Relaxed point defects in TaGe2 (P6222)

Each is one defect in a periodic cell, named by the atoms that it adds and removes. Nearby atoms may have rearranged, and its site needn't be the most stable one. Unless it was free, the lattice is the bulk crystal's, which may come from another functional.

Sc in place of one Ta atom (Ge48ScTa23), relaxed in r2SCAN:
72
Lattice="4.9704 8.609 0 4.9704 -8.609 0 0 0 -13.488" pbc="T T T"
Ge 4.976 1.408 -13.484
Ge 4.965 7.201 -13.484
Ge 3.705 -5.012 -11.239
Ge 6.236 -3.597 -11.239
Ta 8.691 -2.154 -11.233
Ta 3.724 -2.15 -11.231
Ge 1.239 -0.721 -11.214
Ge 6.197 -0.71 -11.237
Ge 3.731 0.721 -11.214
Ge 8.714 0.71 -11.237
Ta 1.246 2.15 -11.231
Ta 6.22 2.154 -11.233
Ge 3.707 3.604 -11.235
Ge 6.233 5.005 -11.235
Ge 6.235 -5.009 -8.991
Ge 3.706 -3.6 -8.991
Ta 6.217 -2.151 -8.987
Ge 3.752 -0.703 -8.989
Ge 8.721 -0.703 -8.989
Ge 1.219 0.703 -8.989
Ge 6.19 0.703 -8.989
Ta 3.734 2.16 -8.979
Ta 8.695 2.151 -8.987
Ge 6.233 3.598 -8.99
Ge 3.708 5.01 -8.99
Ta 6.207 6.449 -8.979
Ge 4.969 -7.201 -6.748
Ta 4.97 -4.304 -6.747
Ge 2.485 -2.899 -6.744
Ge 7.456 -2.898 -6.744
Ge 4.971 -1.408 -6.748
Ta 2.485 0 -6.744
Ta 7.456 0 -6.744
Ge 4.971 1.408 -6.74
Ge 2.485 2.899 -6.744
Ge 7.456 2.898 -6.744
Ta 4.97 4.304 -6.741
Ge 4.969 7.201 -6.74
Ta 6.207 -6.449 -4.509
Ge 3.708 -5.01 -4.498
Ge 6.233 -3.598 -4.498
Ta 3.734 -2.16 -4.509
Ta 8.695 -2.151 -4.501
Ge 1.219 -0.703 -4.499
Ge 6.19 -0.703 -4.499
Ge 3.752 0.703 -4.499
Ge 8.721 0.703 -4.499
Ta 6.217 2.151 -4.501
Ge 3.706 3.6 -4.497
Ge 6.235 5.009 -4.497
Ge 6.233 -5.005 -2.253
Ge 3.707 -3.604 -2.253
Ta 6.22 -2.154 -2.255
Ta 1.246 -2.15 -2.257
Ge 3.731 -0.721 -2.274
Ge 8.714 -0.71 -2.251
Ge 1.239 0.721 -2.274
Ge 6.197 0.71 -2.251
Ta 3.724 2.15 -2.257
Ta 8.691 2.154 -2.255
Ge 6.236 3.597 -2.249
Ge 3.705 5.012 -2.249
Ge 4.965 -7.201 -0.004
Ta 4.97 -4.304 0
Ge 2.485 -2.916 0
Ge 7.456 -2.897 0
Ge 4.976 -1.408 -0.004
Sc 2.485 0 0
Ta 7.456 0 0
Ge 2.485 2.916 0
Ge 7.456 2.897 0
Ta 4.97 4.304 0
